Relaxed surfaces of InLiSn (F-43m)

Miller indices refer to the conventional cell with roughly a = 6.6 Å. A slab's termination, or an adsorbate's site, needn't be the most stable one. Unless it was free, the lattice is the bulk crystal's, which may come from another functional.

A (111) slab (4 In, 4 Li and 4 Sn atoms), relaxed in r2SCAN+rVV10 with the first 6 atoms held:
12
Lattice="4.7294 0 0 -2.3647 4.0958 0 0 0 27.8555" pbc="T T F"
Li 2.365 1.365 11.032
Sn 0 0 11.997
In 0 2.731 12.962
Li 0 0 14.893
Sn 0 2.731 15.859
In 2.365 1.365 16.824
Li 0 2.731 7.234
Sn 2.365 1.365 8.04
In 0 0 9.088
Li 0 2.731 18.706
Sn 2.365 1.365 19.837
In 0 0 20.534

A (111) slab (8 In, 8 Li and 8 Sn atoms), relaxed in r2SCAN+rVV10 with the first 10 atoms held:
24
Lattice="4.7294 0 0 0 8.1916 0 0 0 29.7863" pbc="T T F"
Li 0 0 12.962
Li 2.365 4.096 12.962
Sn 0 2.731 13.928
Sn 2.365 6.826 13.928
In 2.365 1.365 14.893
In 0 5.461 14.893
Li 0 2.731 16.824
Li 2.365 6.826 16.824
Sn 2.365 1.365 17.789
Sn 0 5.461 17.789
In 0 2.434 7.934
Li 0 5.589 9.117
Sn 2.365 4.031 9.802
Sn 0 0.088 9.961
In 2.365 6.764 10.958
In 0 2.867 11.105
Li 2.365 1.311 11.493
In 0 8.18 18.843
In 2.365 4.118 18.914
Li 0 5.357 20.646
Li 2.365 1.406 20.656
Sn 0 0.182 21.785
In 2.365 6.726 21.804
Sn 2.365 3.912 21.864

A (110) slab (7 In, 7 Li and 7 Sn atoms), relaxed in r2SCAN+rVV10:
21
Lattice="4.7294 0 0 0 6.6884 0 0 0 28.5283" pbc="T T F"
Sn 2.365 1.749 6.883
Li 0 3.398 7.065
In 0 0.363 7.648
In 2.365 3.215 9.448
Sn 0 4.916 9.538
Li 2.365 6.657 9.475
Sn 2.365 1.625 11.882
Li 0 3.292 11.907
In 0 6.641 11.901
In 2.365 3.277 14.264
Sn 0 4.958 14.264
Li 2.365 6.65 14.264
Sn 2.365 1.625 16.646
Li 0 3.292 16.622
In 0 6.641 16.628
Sn 0 4.916 18.991
In 2.365 3.215 19.08
Li 2.365 6.657 19.053
In 0 0.363 20.88
Li 0 3.398 21.463
Sn 2.365 1.749 21.645

A (331) slab (10 In, 10 Li and 10 Sn atoms), relaxed in r2SCAN+rVV10 with the first 12 atoms held:
30
Lattice="4.7294 0 0 2.3647 10.3076 0 0 0 28.9171" pbc="T T F"
Li 4.729 4.34 11.773
Sn 2.365 2.713 12.157
In 4.729 1.085 12.541
Li 2.365 8.138 13.308
Sn 4.729 6.51 13.691
In 2.365 4.883 14.075
Li 2.365 1.628 14.842
Sn 0 0 15.226
In 4.729 8.68 15.609
Li 4.729 5.425 16.377
Sn 2.365 3.798 16.76
In 4.729 2.17 17.144
Li 4.729 3.41 7.079
Sn 2.365 1.74 7.289
In 4.729 0.56 8.318
Li 2.365 6.961 8.7
Sn 4.729 5.449 8.981
In 2.365 3.787 9.457
Li 2.365 0.591 10.167
Sn 2.365 9.187 10.633
In 4.729 7.52 10.951
Li 2.365 9.214 17.861
Sn 4.729 7.56 18.328
In 2.365 5.91 18.765
Li 2.365 2.795 19.506
Sn 4.729 1.054 19.903
In 4.729 9.809 20.104
In 4.729 3.611 21.197
Li 4.729 6.777 21.18
Sn 2.365 5.138 21.598

A (310) slab (10 In, 10 Li and 10 Sn atoms), relaxed in r2SCAN+rVV10:
30
Lattice="6.6884 0 0 0 10.5753 0 0 0 23.8578" pbc="T T F"
Sn 5.809 2.574 7.008
Li 5.194 5.472 7.845
Sn 1.589 5.074 7.922
In 2.033 8.096 7.925
Li 3.774 0.252 8.195
In 0.128 0.108 8.33
Sn 5.037 8.331 9.024
In 3.657 3.137 9.073
Li 0.342 3.209 9.656
Li 3.292 6.151 10.321
In 0.167 6.301 10.279
Sn 2 1.039 10.382
Li 0.083 9.443 11.218
Sn 5.097 4.22 11.414
In 3.615 9.432 11.357
Sn 1.753 7.412 12.443
In 0.27 2.201 12.501
Li 3.428 2.189 12.64
Sn 5.344 0.018 13.475
Li 6.637 5.481 13.536
In 3.512 5.332 13.579
Li 3.686 8.424 14.202
Sn 1.693 3.302 14.834
In 0.312 8.496 14.785
In 3.472 0.949 15.527
Li 0.429 0.806 15.663
In 5.377 3.537 15.933
Sn 4.934 6.559 15.935
Li 1.85 6.161 16.013
Sn 2.465 9.059 16.85

A (210) slab (20 In, 20 Li and 20 Sn atoms), relaxed in r2SCAN+rVV10 with the first 28 atoms held:
60
Lattice="8.1916 0 0 -2.7305 12.2114 0 0 0 29.2958" pbc="T T F"
Li 2.731 2.442 11.657
In 4.096 5.495 11.657
Li 5.461 8.548 11.657
In -1.365 11.601 11.657
Sn 0 1.832 12.405
Sn 2.731 7.937 12.405
In 5.461 1.221 13.152
Li 6.826 4.274 13.152
In 0 7.327 13.152
Li 1.365 10.38 13.152
Sn 4.096 3.663 13.9
Sn -1.365 9.769 13.9
Li 0 0 14.648
In 1.365 3.053 14.648
Li 2.731 6.106 14.648
In 4.096 9.159 14.648
Sn 0 5.495 15.396
Sn 2.731 11.601 15.396
Li 4.096 1.832 16.143
In 5.461 4.885 16.143
Li -1.365 7.937 16.143
In 0 10.99 16.143
Sn 1.365 1.221 16.891
Sn 4.096 7.327 16.891
In 6.826 0.611 17.639
Li 0 3.663 17.639
In 1.365 6.716 17.639
Li 2.731 9.769 17.639
Sn 6.87 2.601 7.625
Li 0.208 5.258 7.743
In 1.011 0.87 7.943
Sn 1.83 7.783 7.866
Li 0.265 10.945 8.501
In 4.039 1.865 8.596
Li 5.403 4.699 8.798
In -0.762 8.204 9.051
Sn 5.587 10.441 9.247
Sn 2.643 4.447 9.265
Li 6.765 0.724 9.994
In 2.781 9.621 9.985
In -0.041 3.565 10.141
Li 1.335 6.473 10.552
Sn 6.785 6.078 10.883
Sn 1.399 12.171 10.875
Sn 5.488 3.04 18.314
Sn -0.086 9.147 18.466
Li 4.096 5.428 18.969
In 2.729 2.457 19.077
Li -1.441 11.661 19.212
In 5.347 8.397 19.393
Sn 1.484 4.935 19.95
Sn 4.08 11.077 20.061
In 1.228 10.979 20.245
Li -0.338 7.03 20.497
Li 5.319 1.415 20.693
In 6.887 4.166 20.656
In -0.085 1.376 21.221
Sn 2.713 0.963 21.622
Sn 5.117 6.357 21.584
Li 3.514 3.877 21.726
